Relaxed crystal structures

Mg24HgZn7O32 (Pm-3m), relaxed in r2SCAN:
{"group": "Pm-3m", "cell": {"a": 8.504}, "sites": [["Hg", "1a", 0, 0, 0], ["Zn", "3d", 0.5, 0, 0], ["Zn", "3c", 0, 0.5, 0.5], ["Zn", "1b", 0.5, 0.5, 0.5], ["Mg", "12i", 0, 0.2537, 0.2537], ["Mg", "12j", 0.5, 0.2505, 0.2505], ["O", "6e", 0.2671, 0, 0], ["O", "12h", 0.2531, 0.5, 0], ["O", "6f", 0.2512, 0.5, 0.5], ["O", "8g", 0.2496, 0.2496, 0.2496]]}

Mg24HgZn7O32 (P4/mmm), relaxed in r2SCAN:
{"group": "P4/mmm", "cell": {"a": 6, "c": 17.053}, "sites": [["Hg", "1a", 0, 0, 0], ["Zn", "1c", 0.5, 0.5, 0], ["Mg", "2f", 0, 0.5, 0], ["O", "4j", 0.2648, 0.2648, 0], ["Mg", "8r", 0.2523, 0.2523, 0.1287], ["O", "2g", 0, 0, 0.1371], ["O", "2h", 0.5, 0.5, 0.1325], ["O", "4i", 0, 0.5, 0.1239], ["Mg", "2g", 0, 0, 0.2542], ["Mg", "2h", 0.5, 0.5, 0.2532], ["Zn", "4i", 0, 0.5, 0.2526], ["O", "8r", 0.2507, 0.2507, 0.2531], ["Mg", "8r", 0.2503, 0.2503, 0.3766], ["O", "2g", 0, 0, 0.3749], ["O", "2h", 0.5, 0.5, 0.375], ["O", "4i", 0, 0.5, 0.3783], ["Zn", "1b", 0, 0, 0.5], ["Zn", "1d", 0.5, 0.5, 0.5], ["Mg", "2e", 0, 0.5, 0.5], ["O", "4k", 0.2499, 0.2499, 0.5]]}

Mg24HgZn7O32 (P4/mmm), relaxed in HSEsol:
{"group": "P4/mmm", "cell": {"a": 5.957, "c": 16.906}, "sites": [["Hg", "1a", 0, 0, 0], ["Zn", "1c", 0.5, 0.5, 0], ["Mg", "2f", 0, 0.5, 0], ["O", "4j", 0.2641, 0.2641, 0], ["Mg", "8r", 0.2523, 0.2523, 0.1286], ["O", "2g", 0, 0, 0.1365], ["O", "2h", 0.5, 0.5, 0.1321], ["O", "4i", 0, 0.5, 0.1241], ["Mg", "2g", 0, 0, 0.2541], ["Mg", "2h", 0.5, 0.5, 0.2531], ["Zn", "4i", 0, 0.5, 0.2525], ["O", "8r", 0.2507, 0.2507, 0.2529], ["Mg", "8r", 0.2503, 0.2503, 0.3765], ["O", "2g", 0, 0, 0.375], ["O", "2h", 0.5, 0.5, 0.3751], ["O", "4i", 0, 0.5, 0.378], ["Zn", "1b", 0, 0, 0.5], ["Zn", "1d", 0.5, 0.5, 0.5], ["Mg", "2e", 0, 0.5, 0.5], ["O", "4k", 0.2499, 0.2499, 0.5]]}

Mg24HgZn7O32 (P-42m), relaxed in HSEsol:
{"group": "P-42m", "cell": {"a": 5.962, "c": 16.884}, "sites": [["Hg", "1a", 0, 0, 0], ["Zn", "1d", 0.5, 0.5, 0], ["Mg", "2e", 0.5, 0, 0], ["O", "4n", 0.2641, 0.2641, -0.0001], ["Mg", "4n", 0.2525, 0.2525, 0.1275], ["Mg", "4n", 0.2524, 0.2524, 0.8718], ["O", "2g", 0, 0, 0.1358], ["O", "2h", 0.5, 0.5, 0.1311], ["O", "4m", 0, 0.5, 0.1253], ["Mg", "2g", 0, 0, 0.2539], ["Mg", "2h", 0.5, 0.5, 0.2529], ["Mg", "4m", 0, 0.5, 0.2523], ["O", "4n", 0.2507, 0.2507, 0.251], ["O", "4n", 0.2507, 0.2507, 0.7473], ["Zn", "4n", 0.2503, 0.2503, 0.3762], ["Mg", "4n", 0.2503, 0.2503, 0.624], ["O", "2g", 0, 0, 0.3752], ["O", "2h", 0.5, 0.5, 0.3753], ["O", "4m", 0, 0.5, 0.3763], ["Zn", "1c", 0, 0, 0.5], ["Zn", "1b", 0.5, 0.5, 0.5], ["Mg", "2f", 0.5, 0, 0.5], ["O", "4n", 0.25, 0.25, 0.5015]]}

Mg24HgZn7O32 (P-42m), relaxed in r2SCAN:
{"group": "P-42m", "cell": {"a": 6.006, "c": 17.025}, "sites": [["Hg", "1a", 0, 0, 0], ["Zn", "1d", 0.5, 0.5, 0], ["Mg", "2e", 0.5, 0, 0], ["O", "4n", 0.2649, 0.2649, -0.0001], ["Mg", "4n", 0.2525, 0.2525, 0.1276], ["Mg", "4n", 0.2524, 0.2524, 0.8717], ["O", "2g", 0, 0, 0.1363], ["O", "2h", 0.5, 0.5, 0.1315], ["O", "4m", 0, 0.5, 0.1253], ["Mg", "2g", 0, 0, 0.2539], ["Mg", "2h", 0.5, 0.5, 0.2529], ["Mg", "4m", 0, 0.5, 0.2523], ["O", "4n", 0.2508, 0.2508, 0.2508], ["O", "4n", 0.2507, 0.2507, 0.7472], ["Zn", "4n", 0.2503, 0.2503, 0.3761], ["Mg", "4n", 0.2503, 0.2503, 0.624], ["O", "2g", 0, 0, 0.375], ["O", "2h", 0.5, 0.5, 0.375], ["O", "4m", 0, 0.5, 0.3763], ["Zn", "1c", 0, 0, 0.5], ["Zn", "1b", 0.5, 0.5, 0.5], ["Mg", "2f", 0.5, 0, 0.5], ["O", "4n", 0.25, 0.25, 0.5018]]}

Mg24HgZn7O32 (P4/mmm), relaxed in r2SCAN:
{"group": "P4/mmm", "cell": {"a": 12.029, "c": 4.252}, "sites": [["Hg", "1a", 0, 0, 0], ["Zn", "4j", 0.2542, 0.2542, 0], ["Zn", "2f", 0, 0.5, 0], ["Zn", "1c", 0.5, 0.5, 0], ["Mg", "4l", 0.2539, 0, 0], ["Mg", "4n", 0.2498, 0.5, 0], ["Mg", "4k", 0.1303, 0.1303, 0.5], ["Mg", "4k", 0.3758, 0.3758, 0.5], ["Mg", "8q", 0.1257, 0.3764, 0.5], ["O", "1b", 0, 0, 0.5], ["O", "4j", 0.1363, 0.1363, 0], ["O", "4j", 0.3761, 0.3761, 0], ["O", "8p", 0.1249, 0.3771, 0], ["O", "1d", 0.5, 0.5, 0.5], ["O", "2e", 0, 0.5, 0.5], ["O", "4k", 0.2529, 0.2529, 0.5], ["O", "4m", 0.2499, 0, 0.5], ["O", "4o", 0.2507, 0.5, 0.5]]}
